Relaxed point defects in YCsTe2 (P63/mmc)

Each is one defect in a periodic cell, named by the atoms that it adds and removes. Nearby atoms may have rearranged, and its site needn't be the most stable one. Unless it was free, the lattice is the bulk crystal's, which may come from another functional.

One Te vacancy (Cs14Te27Y14, charge +2), relaxed in r2SCAN+rVV10:
55
Lattice="8.9993 7.7936 0 -2.2498 11.6904 0 0 0 17.6951" pbc="T T T"
Y 0.051 7.734 0.029
Y 4.534 7.869 0.029
Y 2.166 11.686 0.033
Y 4.5 15.586 0.057
Te 2.281 6.449 1.713
Te 6.805 6.534 1.705
Te -0.064 10.389 1.716
Te 4.517 10.444 1.709
Te 6.75 14.218 1.702
Te 2.19 14.326 1.708
Cs 0.01 5.212 4.523
Cs 4.539 5.208 4.505
Cs 2.249 9.093 4.478
Cs 6.731 9.094 4.525
Cs 0.007 12.978 4.524
Cs 4.473 13.018 4.506
Cs 6.733 16.847 4.505
Te -0.003 2.601 7.127
Te 2.258 6.504 7.143
Te -0.006 10.38 7.143
Te 4.483 10.399 7.146
Te 6.744 6.496 7.16
Te 2.253 14.295 7.159
Te 6.743 14.291 7.159
Y 2.258 3.904 8.844
Y 6.739 11.696 8.845
Y 6.749 19.476 8.844
Y 0.009 7.791 8.854
Y 4.498 7.805 8.856
Y 2.239 11.687 8.853
Y 4.5 15.589 8.87
Te 0.012 5.184 10.534
Te 6.761 9.109 10.534
Te -0.016 12.989 10.534
Te 4.5 5.214 10.557
Te 2.253 9.095 10.56
Te 4.485 12.979 10.558
Te 6.77 16.88 10.556
Cs -0.001 2.602 13.207
Cs 2.204 6.503 13.228
Cs 6.815 6.555 13.17
Cs 4.516 10.349 13.227
Cs 0.026 10.432 13.229
Cs 6.767 14.204 13.173
Cs 2.165 14.315 13.174
Te 4.649 5.297 15.927
Te 4.342 13.061 15.928
Te 6.768 16.716 15.929
Te 2.254 9.095 16.035
Te 0.004 5.094 16.121
Te 6.843 9.145 16.115
Te -0.092 13.049 16.12
Y 2.526 4.069 17.52
Y 6.47 11.841 17.52
Y 6.756 19.168 17.521

One Te vacancy (Cs14Te27Y14, charge +1, atomic moments summing to 0.3 μB), relaxed in r2SCAN+rVV10:
55
Lattice="8.9993 7.7936 0 -2.2498 11.6904 0 0 0 17.6951" pbc="T T T"
Y 0.021 7.776 0.015
Y 4.507 7.823 0.019
Y 2.214 11.692 0.024
Y 4.5 15.586 0.037
Te 2.244 6.464 1.711
Te 6.778 6.527 1.709
Te -0.036 10.406 1.715
Te 4.515 10.406 1.712
Te 2.211 14.309 1.712
Te 6.755 14.25 1.704
Cs 0.005 5.141 4.446
Cs 6.797 9.127 4.447
Cs -0.052 13.018 4.444
Cs 4.524 5.215 4.475
Cs 2.246 9.091 4.459
Cs 4.48 13.007 4.475
Cs 6.743 16.857 4.474
Te -0.002 2.6 7.143
Te 2.244 6.495 7.135
Te 6.747 6.505 7.143
Te -0.004 10.396 7.133
Te 4.496 10.391 7.135
Te 2.243 14.292 7.14
Te 6.752 14.285 7.143
Y 2.254 3.903 8.847
Y 0.004 7.798 8.844
Y 4.497 7.798 8.844
Y -2.248 11.686 8.845
Y 2.248 11.69 8.842
Y 6.744 11.694 8.846
Y 4.5 15.589 8.848
Te 0.006 5.197 10.542
Te 6.757 9.101 10.539
Te -0.002 12.988 10.542
Te 4.503 5.204 10.553
Te 2.256 9.095 10.552
Te 4.496 12.988 10.552
Te 6.758 16.882 10.551
Cs -0.002 2.601 13.228
Cs 2.229 6.5 13.244
Cs 6.772 6.52 13.225
Cs 0.014 10.41 13.241
Cs 4.509 10.374 13.243
Cs 2.222 14.295 13.229
Cs 6.756 14.258 13.229
Te -0.001 5.163 16.048
Te 4.538 5.221 15.988
Te 2.254 9.097 16.022
Te 6.779 9.103 16.048
Te -0.029 13.01 16.04
Te 4.468 13.007 15.994
Te 6.754 16.851 15.988
Y 2.346 3.958 17.623
Y 6.656 11.736 17.632
Y 6.753 19.378 17.627

One Y vacancy (Cs14Te28Y13, charge -3), relaxed in r2SCAN+rVV10:
55
Lattice="8.9993 7.7936 0 -2.2498 11.6904 0 0 0 17.6951" pbc="T T T"
Y 2.208 3.82 0.003
Y 4.589 7.793 0.002
Te 2.244 6.495 1.638
Te 4.513 10.409 1.701
Te 2.259 14.271 1.697
Te 6.731 14.288 1.7
Te 0.011 2.712 1.766
Te 6.627 6.427 1.772
Te 0.11 10.321 1.76
Cs 4.381 5.14 4.34
Cs 0.014 5.304 4.331
Cs 2.354 9.021 4.336
Cs 6.804 9.078 4.269
Cs -0.033 12.952 4.27
Cs 4.501 12.991 4.332
Cs 6.743 16.938 4.267
Te 0.012 2.601 7.133
Te 6.74 6.501 7.132
Te -0.004 10.377 7.135
Te 4.512 10.388 7.138
Te 2.238 14.276 7.141
Te 6.744 14.301 7.138
Te 2.248 6.495 7.183
Y -2.248 11.689 8.844
Y 2.244 11.679 8.832
Y 6.764 11.687 8.831
Y 4.497 15.597 8.831
Y 2.256 3.885 8.856
Y -0.01 7.793 8.857
Y 4.51 7.802 8.854
Te 4.515 5.207 10.547
Te 2.241 9.092 10.549
Te 4.506 12.987 10.502
Te 0.009 5.179 10.55
Te 6.757 9.104 10.554
Te 0.016 12.98 10.556
Te 6.742 16.88 10.556
Cs 0.012 2.541 13.422
Cs 2.254 6.49 13.357
Cs 6.787 6.534 13.417
Cs -0.049 10.406 13.418
Cs 4.403 10.459 13.357
Cs 6.741 14.175 13.355
Cs 2.368 14.34 13.355
Te 6.647 9.159 15.927
Te 0.125 13.05 15.916
Te 6.744 16.77 15.923
Te 0.024 5.194 15.987
Te 4.496 5.21 15.99
Te 2.243 9.073 15.988
Te 4.51 12.985 16.046
Y -0.045 7.864 17.691
Y 6.799 11.617 17.69
Y 2.166 11.691 17.685
Y 4.545 15.659 17.683

One Y vacancy (Cs14Te28Y13, charge -2, atomic moments summing to 0.6 μB), relaxed in r2SCAN+rVV10:
55
Lattice="8.9993 7.7936 0 -2.2498 11.6904 0 0 0 17.6951" pbc="T T T"
Y -0.021 7.861 0.019
Y 2.182 11.68 0.016
Y 4.534 15.648 0.008
Te 0.006 2.717 1.738
Te 2.242 6.473 1.657
Te 0.08 10.346 1.743
Te 4.509 10.403 1.698
Te 2.252 14.289 1.704
Te 6.743 14.276 1.705
Te 6.637 6.453 1.751
Cs 6.795 9.089 4.312
Cs -0.033 12.957 4.31
Cs 6.742 16.934 4.303
Cs 4.407 5.155 4.377
Cs 0.006 5.286 4.379
Cs 2.325 9.037 4.359
Cs 4.496 12.991 4.362
Te 0.011 2.601 7.138
Te 6.74 6.503 7.134
Te -0.004 10.376 7.138
Te 4.512 10.389 7.142
Te 2.238 14.275 7.144
Te 6.742 14.303 7.142
Te 2.248 6.496 7.19
Y -2.247 11.689 8.844
Y 2.244 11.678 8.832
Y 6.763 11.689 8.832
Y 4.497 15.597 8.83
Y 2.257 3.884 8.858
Y -0.01 7.793 8.858
Y 4.511 7.803 8.856
Te 0.012 5.178 10.547
Te 4.516 5.206 10.545
Te 2.244 9.093 10.547
Te 4.504 12.986 10.501
Te 6.759 9.104 10.551
Te 0.015 12.978 10.553
Te 6.741 16.881 10.551
Cs 2.258 6.49 13.326
Cs 4.43 10.444 13.329
Cs 6.747 14.195 13.308
Cs 2.345 14.326 13.312
Cs 0.014 2.546 13.385
Cs 6.787 6.524 13.378
Cs -0.041 10.393 13.377
Te 6.675 9.134 15.943
Te 0.115 13.028 15.938
Te 0.012 5.206 15.98
Te 4.502 5.192 15.983
Te 2.246 9.078 15.989
Te 4.512 13.008 16.029
Te 6.746 16.764 15.951
Y 2.22 3.833 17.679
Y 4.573 7.802 17.671
Y 6.775 11.62 17.667

One interstitial Te atom (Cs14Te29Y14, charge -2), relaxed in r2SCAN+rVV10:
57
Lattice="8.9993 7.7936 0 -2.2498 11.6904 0 0 0 17.6951" pbc="T T T"
Te 2.244 14.32 1.385
Te -0.03 2.622 1.623
Te 2.239 6.537 1.61
Te 6.773 6.507 1.628
Te -0.028 10.351 1.614
Te 4.482 10.365 1.625
Te 6.795 14.285 1.602
Cs 0.261 5.121 4.419
Cs 4.471 5.891 4.43
Cs 6.716 9.078 4.417
Cs 2.188 9.325 4.42
Cs -0.765 12.503 4.429
Cs 5.277 12.594 4.431
Te 2.232 14.141 4.376
Cs 6.591 16.691 4.42
Te -0.035 2.622 7.224
Te 2.237 6.54 7.235
Te 6.777 6.51 7.218
Te -0.029 10.345 7.238
Te 4.485 10.358 7.222
Te 6.802 14.288 7.247
Te 2.245 14.319 7.413
Y 0.008 0.009 8.928
Y 2.245 3.932 8.94
Y 4.502 7.799 8.929
Y 2.233 11.691 8.924
Y 6.744 11.698 8.926
Y 4.515 15.594 8.944
Y 0.005 7.796 8.951
Te -0.016 5.201 10.637
Te 4.517 5.233 10.626
Te 2.26 9.098 10.63
Te 6.759 9.097 10.6
Te -0.026 13.006 10.611
Te 4.511 12.972 10.607
Te 6.767 16.907 10.627
Cs -0.008 2.601 13.272
Cs 2.243 6.496 13.272
Cs 6.763 6.524 13.274
Cs 0.023 10.406 13.272
Cs 4.515 10.378 13.273
Cs 2.251 14.302 13.273
Cs 6.713 14.304 13.269
Te -0.024 5.21 15.892
Te 4.516 5.241 15.902
Te 2.257 9.089 15.899
Te 6.759 9.097 15.938
Te -0.031 13.003 15.917
Te 4.516 12.969 15.922
Te 6.774 16.912 15.904
Y 0.01 0.011 17.612
Y 2.232 3.939 17.582
Y 0.002 7.798 17.595
Y 4.503 7.8 17.611
Y 2.232 11.677 17.599
Y 6.743 11.697 17.614
Y 4.526 15.601 17.579

One interstitial Te atom (Cs14Te29Y14, charge -1, atomic moments summing to 0.5 μB), relaxed in r2SCAN+rVV10:
57
Lattice="8.9993 7.7936 0 -2.2498 11.6904 0 0 0 17.6951" pbc="T T T"
Te 2.246 14.306 1.431
Te -0.038 2.628 1.624
Te 2.236 6.545 1.61
Te 6.784 6.513 1.633
Te -0.029 10.35 1.602
Te 4.481 10.362 1.615
Te 6.8 14.29 1.602
Cs 0.253 5.129 4.418
Cs 4.475 5.905 4.42
Cs 6.714 9.078 4.417
Cs 2.186 9.33 4.418
Cs -0.786 12.509 4.422
Cs 5.286 12.607 4.421
Te 2.225 14.156 4.4
Cs 6.606 16.693 4.418
Te -0.041 2.627 7.221
Te 2.231 6.546 7.237
Te 6.786 6.515 7.211
Te -0.03 10.347 7.243
Te 4.484 10.359 7.229
Te 6.803 14.289 7.243
Te 2.247 14.305 7.39
Y 0.008 0.016 8.921
Y 2.227 3.934 8.922
Y 0.003 7.795 8.95
Y 4.509 7.789 8.918
Y 2.232 11.668 8.919
Y 6.741 11.696 8.923
Y 4.535 15.605 8.922
Te -0.014 5.197 10.634
Te 4.515 5.212 10.603
Te 2.27 9.089 10.622
Te 6.754 9.096 10.596
Te -0.013 13.008 10.599
Te 4.499 12.985 10.585
Te 6.765 16.913 10.621
Cs 0 2.589 13.27
Cs 2.258 6.476 13.27
Cs 6.739 6.509 13.271
Cs 0.016 10.418 13.269
Cs 4.522 10.403 13.272
Cs 2.248 14.302 13.271
Cs 6.714 14.301 13.271
Te -0.018 5.2 15.899
Te 4.515 5.215 15.927
Te 2.267 9.084 15.91
Te 6.754 9.096 15.936
Te -0.015 13.008 15.933
Te 4.501 12.984 15.944
Te 6.768 16.914 15.912
Y 0.007 0.018 17.616
Y 2.221 3.94 17.608
Y 0.003 7.795 17.591
Y 4.509 7.79 17.618
Y 2.232 11.662 17.61
Y 6.739 11.696 17.614
Y 4.54 15.608 17.607

One interstitial Y atom (Cs14Te28Y15, charge +3), relaxed in r2SCAN+rVV10:
57
Lattice="8.9993 7.7936 0 -2.2498 11.6904 0 0 0 17.6951" pbc="T T T"
Y 0.005 12.984 1.531
Te 6.743 14.292 1.637
Te -0.182 2.683 1.691
Te 6.695 6.464 1.692
Te 2.238 6.554 1.695
Te 0.008 10.182 1.708
Te 4.553 10.38 1.694
Te 2.423 14.395 1.713
Cs -0.016 5.247 4.525
Cs 4.487 5.235 4.549
Cs 2.289 9.086 4.55
Cs 6.725 9.066 4.549
Cs 4.559 12.978 4.531
Cs 6.707 16.848 4.527
Cs 0 12.988 4.902
Te -0.04 2.628 7.183
Te 2.244 6.49 7.158
Te 6.751 6.5 7.157
Te -0.008 10.347 7.184
Te 4.491 10.398 7.159
Te 2.289 14.306 7.183
Te 6.749 14.287 7.17
Y 4.501 7.794 8.849
Y 2.255 3.909 8.864
Y 0.004 7.76 8.874
Y 8.985 7.794 8.863
Y 2.258 11.68 8.865
Y 6.717 11.706 8.874
Y 4.528 15.608 8.871
Te 4.51 5.195 10.538
Te 2.252 9.086 10.539
Te 6.75 9.102 10.541
Te 0.003 12.986 10.525
Te 0.001 5.167 10.557
Te 4.478 13.008 10.559
Te 6.775 16.9 10.553
Cs 2.258 6.482 13.119
Cs 6.755 6.509 13.12
Cs 4.482 10.39 13.121
Cs 6.753 14.292 13.107
Cs 0.035 2.536 13.169
Cs 0.034 10.455 13.163
Cs 2.175 14.294 13.166
Te -0.038 5.169 15.885
Te 4.573 5.235 15.913
Te 2.235 9.01 15.91
Te 6.678 9.139 15.913
Te 4.497 13.045 15.872
Te 6.8 16.866 15.885
Te 0.005 12.987 16.284
Y 2.283 4.268 17.509
Y 8.657 7.642 17.505
Y 2.557 11.471 17.496
Y -0.023 7.688 17.591
Y 6.66 11.767 17.594
Y 4.597 15.624 17.587
Y 4.498 7.799 17.663

One interstitial Y atom (Cs14Te28Y15, charge +2, atomic moments summing to 0.7 μB), loosely relaxed in r2SCAN+rVV10:
57
Lattice="8.9993 7.7936 0 -2.2498 11.6904 0 0 0 17.6951" pbc="T T T"
Y 0.104 12.921 1.524
Te 6.752 14.267 1.628
Te -0.128 2.663 1.672
Te 6.692 6.481 1.683
Te 2.232 6.551 1.691
Te -0.084 10.114 1.736
Te 4.548 10.38 1.701
Te 2.448 14.486 1.733
Cs -0.017 5.24 4.489
Cs 4.488 5.27 4.53
Cs 2.28 9.087 4.507
Cs 6.726 9.07 4.503
Cs 4.562 12.979 4.498
Cs 6.663 16.82 4.515
Cs -0.013 12.994 4.861
Te 2.241 6.493 7.15
Te -0.042 2.628 7.179
Te 6.75 6.502 7.157
Te -0.012 10.349 7.175
Te 4.489 10.396 7.152
Te 2.287 14.306 7.174
Te 6.748 14.282 7.169
Y 4.498 7.795 8.849
Y 2.256 3.91 8.861
Y 0.004 7.761 8.871
Y 8.986 7.795 8.862
Y 2.256 11.68 8.861
Y 6.715 11.703 8.875
Y 4.527 15.607 8.87
Te 4.51 5.195 10.545
Te 2.25 9.087 10.544
Te 6.75 9.1 10.548
Te 0.003 12.988 10.527
Te 0.002 5.165 10.559
Te 4.474 13.005 10.561
Te 6.779 16.9 10.557
Cs 6.756 6.502 13.145
Cs 6.757 14.289 13.133
Cs 0.029 2.538 13.2
Cs 2.259 6.486 13.152
Cs 4.481 10.391 13.159
Cs 0.043 10.457 13.204
Cs 2.176 14.293 13.208
Te -0.033 5.165 15.882
Te 4.568 5.232 15.926
Te 2.238 9.007 15.917
Te 6.676 9.121 15.91
Te 4.53 13.058 15.869
Te 6.8 16.872 15.886
Te -0.008 13.001 16.228
Y 2.273 4.227 17.52
Y 8.706 7.662 17.527
Y 2.486 11.548 17.522
Y -0.012 7.698 17.585
Y 6.663 11.741 17.593
Y 4.593 15.618 17.59
Y 4.488 7.821 17.66

Te in place of one Cs atom (Cs13Te29Y14, charge +1), loosely relaxed in r2SCAN+rVV10:
56
Lattice="8.9993 7.7936 0 -2.2498 11.6904 0 0 0 17.6951" pbc="T T T"
Y 2.281 3.847 0.013
Te 6.756 6.61 1.543
Te -0.018 2.569 1.647
Te 4.585 10.338 1.59
Te 2.232 6.471 1.723
Te 0.046 10.368 1.716
Te 2.299 14.292 1.734
Te 6.75 14.304 1.712
Cs -0.01 5.145 4.418
Cs 4.613 5.248 4.417
Cs 2.342 9.121 4.415
Cs 6.772 9.08 4.415
Cs 4.526 12.881 4.416
Cs -0.003 13.013 4.416
Cs 6.687 16.953 4.416
Te 2.23 6.471 7.12
Te 0.05 10.365 7.12
Te 2.299 14.292 7.109
Te 6.75 14.306 7.125
Te -0.02 2.57 7.19
Te 4.582 10.339 7.25
Te 6.755 6.611 7.295
Y 2.279 3.847 8.824
Y 2.287 11.7 8.847
Y 4.337 7.728 8.851
Y -0.009 7.771 8.859
Y -2.088 11.656 8.873
Y 6.789 11.786 8.88
Y 4.508 15.605 8.854
Te 0.063 5.139 10.546
Te 4.505 5.198 10.543
Te 0.06 13.004 10.524
Te 2.213 9.087 10.564
Te 4.512 13.016 10.551
Te 6.783 16.852 10.551
Te 6.972 9.192 10.818
Cs 2.214 6.424 13.27
Cs 6.778 6.361 13.271
Te 8.056 10.335 13.261
Cs -0.116 10.544 13.267
Cs 4.255 10.462 13.271
Cs 6.818 14.195 13.269
Cs 2.147 14.315 13.27
Te 6.97 9.193 15.702
Te 0.066 5.141 15.987
Te 4.507 5.198 15.985
Te 2.217 9.084 15.968
Te 0.063 13.005 16.008
Te 4.511 13.015 15.979
Te 6.783 16.852 15.983
Y 6.79 11.783 17.649
Y 4.336 7.723 17.686
Y -0.008 7.771 17.675
Y -2.091 11.658 17.655
Y 2.288 11.698 17.687
Y 4.506 15.604 17.679

Te in place of one Cs atom (Cs13Te29Y14, charge -1), relaxed in r2SCAN+rVV10:
56
Lattice="8.9993 7.7936 0 -2.2498 11.6904 0 0 0 17.6951" pbc="T T T"
Y -0.036 7.798 0.019
Y 4.493 7.828 0.034
Y 4.464 15.593 0.019
Y 2.208 3.977 0.05
Y 8.91 7.801 0.059
Y 6.734 11.711 0.064
Te -0.033 10.417 1.698
Te 4.442 10.428 1.742
Te 2.203 14.283 1.697
Te -0.036 2.618 1.774
Te 2.223 6.547 1.751
Te 6.695 6.48 1.765
Te 6.701 14.326 1.753
Cs -0.05 5.229 4.42
Cs 4.443 5.158 4.418
Cs 2.188 9.143 4.417
Cs 6.683 9.117 4.419
Cs -0.017 12.994 4.413
Cs 4.446 13.04 4.415
Cs 6.755 16.929 4.417
Te -0.035 2.619 7.067
Te 2.222 6.545 7.082
Te 6.698 6.484 7.069
Te -0.034 10.415 7.141
Te 4.439 10.429 7.095
Te 2.203 14.285 7.148
Te 6.701 14.324 7.083
Y 2.207 3.978 8.789
Y -0.035 7.796 8.817
Y 4.493 7.827 8.799
Y 8.912 7.802 8.78
Y 6.733 11.712 8.773
Y 4.466 15.599 8.817
Y 2.223 11.681 8.853
Te 6.731 9.146 10.438
Te -0.109 13.055 10.406
Te -0.044 5.199 10.458
Te 4.503 5.242 10.502
Te 2.255 9.064 10.524
Te 4.491 12.986 10.493
Te 6.716 16.886 10.502
Te 1.321 1.806 13.276
Cs 2.146 6.152 13.267
Cs 6.981 6.799 13.268
Cs 0.048 10.13 13.267
Cs 4.612 10.363 13.267
Cs 6.8 14.163 13.265
Cs 2.475 14.392 13.266
Te 4.504 5.242 16.03
Te 2.254 9.065 16.005
Te 4.494 12.984 16.033
Te 6.713 16.886 16.031
Te -0.043 5.199 16.075
Te 6.731 9.145 16.091
Te -0.111 13.053 16.127
Y 2.228 11.679 17.68

Te in place of one Cs atom (Cs13Te29Y14, charge -3), relaxed in r2SCAN+rVV10:
56
Lattice="8.9993 7.7936 0 -2.2498 11.6904 0 0 0 17.6951" pbc="T T T"
Y 0.028 7.8 0.033
Y 4.499 7.812 0.019
Y 2.241 11.676 0.022
Y 2.263 3.908 0.103
Y 6.745 11.689 0.105
Y 6.751 19.461 0.13
Te 2.296 14.283 1.747
Te 6.729 14.325 1.75
Te 0.006 2.601 1.847
Te 6.715 6.447 1.766
Te 2.276 6.521 1.778
Te 0.022 10.365 1.794
Te 4.466 10.396 1.77
Cs 4.486 5.162 4.413
Cs -0.008 5.27 4.418
Cs 6.7 9.048 4.411
Cs 2.269 9.084 4.415
Cs 0.073 12.972 4.411
Cs 4.519 12.991 4.417
Cs 6.736 16.905 4.415
Te 0.001 2.602 6.992
Te 0.019 10.359 7.048
Te 6.712 6.447 7.078
Te 2.273 6.521 7.063
Te 4.46 10.398 7.072
Te 2.296 14.282 7.089
Te 6.723 14.323 7.088
Y 2.26 3.904 8.735
Y 6.741 11.689 8.735
Y 6.749 19.461 8.708
Y 0.022 7.796 8.806
Y 4.495 7.813 8.821
Y 2.232 11.678 8.818
Y 4.498 15.588 8.843
Te 0.007 5.176 10.306
Te 6.799 9.098 10.297
Te -0.045 12.998 10.305
Te 4.507 5.213 10.527
Te 4.483 12.981 10.516
Te 6.771 16.873 10.507
Te 2.253 9.094 10.58
Te -0.048 2.579 13.262
Cs 2.013 6.153 13.266
Cs 6.962 6.84 13.267
Cs 4.946 10.356 13.268
Cs -0.193 10.769 13.264
Cs 6.95 13.917 13.267
Cs 1.802 14.279 13.262
Te 4.51 5.214 16.003
Te 2.259 9.094 15.951
Te 4.488 12.983 16.014
Te 6.774 16.872 16.024
Te 0.008 5.179 16.226
Te 6.801 9.1 16.237
Te -0.038 12.999 16.235
Y 4.501 15.59 17.691

Te in place of one Cs atom (Cs13Te29Y14, charge -2, atomic moments summing to 0.6 μB), relaxed in r2SCAN+rVV10:
56
Lattice="8.9993 7.7936 0 -2.2498 11.6904 0 0 0 17.6951" pbc="T T T"
Y 0.014 7.8 0.024
Y 4.49 7.801 0.02
Y 2.248 11.675 0.035
Y 2.261 3.899 0.089
Y 6.744 11.695 0.087
Y 6.749 19.471 0.09
Te 6.725 6.457 1.739
Te 6.728 14.323 1.742
Te -0.003 2.599 1.817
Te 2.263 6.515 1.76
Te 0.008 10.364 1.776
Te 4.473 10.387 1.766
Te 2.295 14.287 1.75
Cs -0.022 5.239 4.421
Cs 4.492 5.179 4.419
Cs 6.732 9.043 4.42
Cs 2.249 9.084 4.419
Cs 0.055 12.987 4.422
Cs 4.529 12.991 4.421
Cs 6.724 16.898 4.421
Te -0.003 2.598 7.024
Te 2.261 6.515 7.077
Te 6.724 6.458 7.099
Te 0.008 10.365 7.065
Te 4.474 10.387 7.071
Te 2.294 14.288 7.089
Te 6.727 14.322 7.096
Y 2.26 3.9 8.75
Y 6.747 19.47 8.748
Y 0.014 7.801 8.812
Y 4.488 7.8 8.816
Y 2.249 11.675 8.802
Y 6.742 11.695 8.751
Y 4.497 15.585 8.849
Te 0.003 5.18 10.342
Te 6.767 9.097 10.349
Te -0.016 12.992 10.334
Te 4.496 5.207 10.522
Te 4.486 12.976 10.512
Te 6.764 16.877 10.515
Te 2.253 9.098 10.559
Te 0.085 2.595 13.262
Cs 2.042 6.226 13.263
Cs 6.91 6.778 13.262
Cs 4.858 10.36 13.263
Cs -0.157 10.714 13.264
Cs 6.919 13.991 13.263
Cs 1.897 14.283 13.263
Te 4.498 5.207 16.01
Te 2.254 9.097 15.972
Te 4.487 12.973 16.02
Te 6.764 16.877 16.017
Te 0.005 5.177 16.187
Te 6.77 9.098 16.181
Te -0.015 12.993 16.198
Y 4.498 15.584 17.683

Te in place of one Y atom (Cs14Te29Y13, charge +1), relaxed in r2SCAN+rVV10:
56
Lattice="8.9993 7.7936 0 -2.2498 11.6904 0 0 0 17.6951" pbc="T T T"
Y 0.019 7.755 0.009
Y 4.454 7.787 -0.001
Y 2.293 11.684 0.012
Y 6.727 11.711 0.002
Y 4.481 15.548 0.016
Te 6.749 19.473 0.01
Te -0.007 2.539 1.652
Te 2.24 6.473 1.736
Te 6.786 6.516 1.655
Te -0.035 10.42 1.665
Te 4.491 10.372 1.712
Te 2.251 14.294 1.713
Te 6.758 14.271 1.712
Cs -0.008 5.153 4.475
Cs 4.533 5.205 4.473
Cs 2.223 9.105 4.471
Cs 6.745 9.091 4.476
Cs 0.004 13 4.475
Cs 4.498 12.981 4.467
Cs 6.75 16.872 4.475
Te 2.247 6.492 7.143
Te -0.004 2.592 7.159
Te 6.75 6.495 7.156
Te -0.006 10.392 7.154
Te 4.493 10.388 7.153
Te 2.25 14.291 7.154
Te 6.747 14.282 7.155
Y 2.249 3.896 8.852
Y 0.002 7.791 8.85
Y 4.498 7.79 8.853
Y -2.25 11.688 8.854
Y 2.25 11.69 8.853
Y 6.747 11.687 8.856
Y 4.501 15.584 8.854
Te 0 12.985 10.55
Te 6.753 16.886 10.548
Te 0.001 5.196 10.552
Te 4.501 5.189 10.552
Te 2.256 9.092 10.551
Te 6.753 9.087 10.553
Te 4.501 12.988 10.562
Cs -0.003 2.601 13.234
Cs 2.25 6.493 13.24
Cs 6.745 6.475 13.232
Cs 0.003 10.385 13.233
Cs 4.523 10.37 13.237
Cs 2.218 14.272 13.234
Cs 6.758 14.319 13.232
Te -0.01 5.199 15.994
Te 4.497 5.177 15.997
Te 6.786 9.048 16.043
Te 2.257 9.098 15.996
Te 4.508 12.996 15.969
Te -0.038 12.952 16.052
Te 6.753 16.924 16.053
Y 2.27 3.92 17.69

Te in place of one Y atom (Cs14Te29Y13, charge -1), loosely relaxed in r2SCAN+rVV10:
56
Lattice="8.9993 7.7936 0 -2.2498 11.6904 0 0 0 17.6951" pbc="T T T"
Te 8.988 7.789 1.483
Te 2.227 6.442 1.636
Te 2.283 14.296 1.65
Te 4.482 10.405 1.663
Te 6.732 14.269 1.67
Te 0.045 2.915 1.762
Te 6.43 6.384 1.775
Te 0.286 10.225 1.759
Cs 2.393 8.979 4.449
Cs 6.766 9.12 4.385
Cs 0.021 12.962 4.373
Cs 4.49 12.987 4.374
Cs 6.727 16.893 4.371
Cs 4.345 5.1 4.459
Cs -0.012 5.35 4.471
Te 0.011 2.605 7.12
Te 6.723 6.491 7.117
Te 0.004 10.362 7.121
Te 4.508 10.392 7.143
Te 2.244 6.489 7.2
Te 2.242 14.263 7.151
Te 6.724 14.294 7.15
Y 2.245 11.671 8.841
Y 6.758 11.683 8.839
Y 4.487 15.59 8.843
Y 6.748 19.475 8.816
Y 2.253 3.874 8.863
Y -0.02 7.787 8.863
Y 4.509 7.799 8.859
Te 0.004 5.169 10.545
Te 4.511 5.203 10.547
Te 2.235 9.087 10.545
Te 6.768 9.09 10.535
Te -0.004 12.965 10.535
Te 4.503 12.981 10.519
Te 6.738 16.892 10.534
Cs 4.463 10.396 13.246
Cs 2.285 14.316 13.238
Cs 6.765 14.258 13.242
Cs -0.006 2.505 13.332
Cs 2.251 6.484 13.264
Cs 6.824 6.538 13.327
Cs -0.07 10.415 13.32
Te 0.015 5.148 15.927
Te 4.54 5.234 15.925
Te 2.2 9.088 15.927
Te 4.519 12.996 15.926
Te 6.681 9.123 15.984
Te 0.074 13.018 15.957
Te 6.761 16.814 15.986
Y 2.337 3.872 17.555
Y -0.047 7.723 17.589
Y 4.458 7.874 17.571
Y 6.706 11.647 17.591
Y 2.249 11.757 17.574
Y 4.561 15.58 17.589

Te in place of one Y atom (Cs14Te29Y13, charge -3), relaxed in r2SCAN+rVV10:
56
Lattice="8.9993 7.7936 0 -2.2498 11.6904 0 0 0 17.6951" pbc="T T T"
Y -0.207 8.04 0.037
Te 6.881 18.511 1.436
Te 2.149 6.568 1.582
Te 2.274 14.341 1.642
Te 4.572 10.455 1.656
Te 6.662 14.286 1.692
Te 0.049 2.91 1.758
Te 6.187 6.419 1.85
Te 0.704 10.294 1.905
Cs 6.921 9.061 4.195
Cs -0.102 12.92 4.204
Cs -0.023 5.393 4.346
Cs 4.445 12.961 4.314
Cs 4.171 5.035 4.393
Cs 2.623 8.862 4.448
Cs 6.696 16.773 4.432
Te 0.012 2.591 7.115
Te 6.699 6.491 7.115
Te 0.01 10.348 7.11
Te 2.228 14.238 7.129
Te 2.223 6.47 7.228
Te 4.551 10.382 7.158
Te 6.727 14.246 7.176
Y 2.255 3.849 8.847
Y 2.242 11.654 8.818
Y 6.779 11.662 8.849
Y 4.477 15.581 8.822
Y 6.748 19.466 8.808
Y -0.029 7.781 8.865
Y 4.505 7.794 8.864
Te 0.037 5.153 10.536
Te 4.499 5.192 10.532
Te 2.231 9.086 10.543
Te 6.769 9.088 10.548
Te 0.005 12.964 10.531
Te 4.485 12.969 10.483
Te 6.721 16.876 10.529
Cs 6.773 14.092 13.236
Cs 2.235 6.527 13.347
Cs 4.39 10.483 13.343
Cs 2.379 14.376 13.335
Cs 0.009 2.583 13.437
Cs 6.737 6.576 13.353
Cs -0.079 10.473 13.353
Te 6.692 16.694 15.681
Te 4.5 5.28 15.943
Te 2.134 9.171 15.934
Te 6.636 9.175 15.914
Te 0.13 13.092 15.909
Te 0.015 5.304 15.976
Te 4.59 13.084 15.981
Y 2.218 3.917 17.646
Y 4.426 7.916 17.576
Y 2.318 11.855 17.559
Y 6.835 11.667 17.651
Y 4.594 15.783 17.666
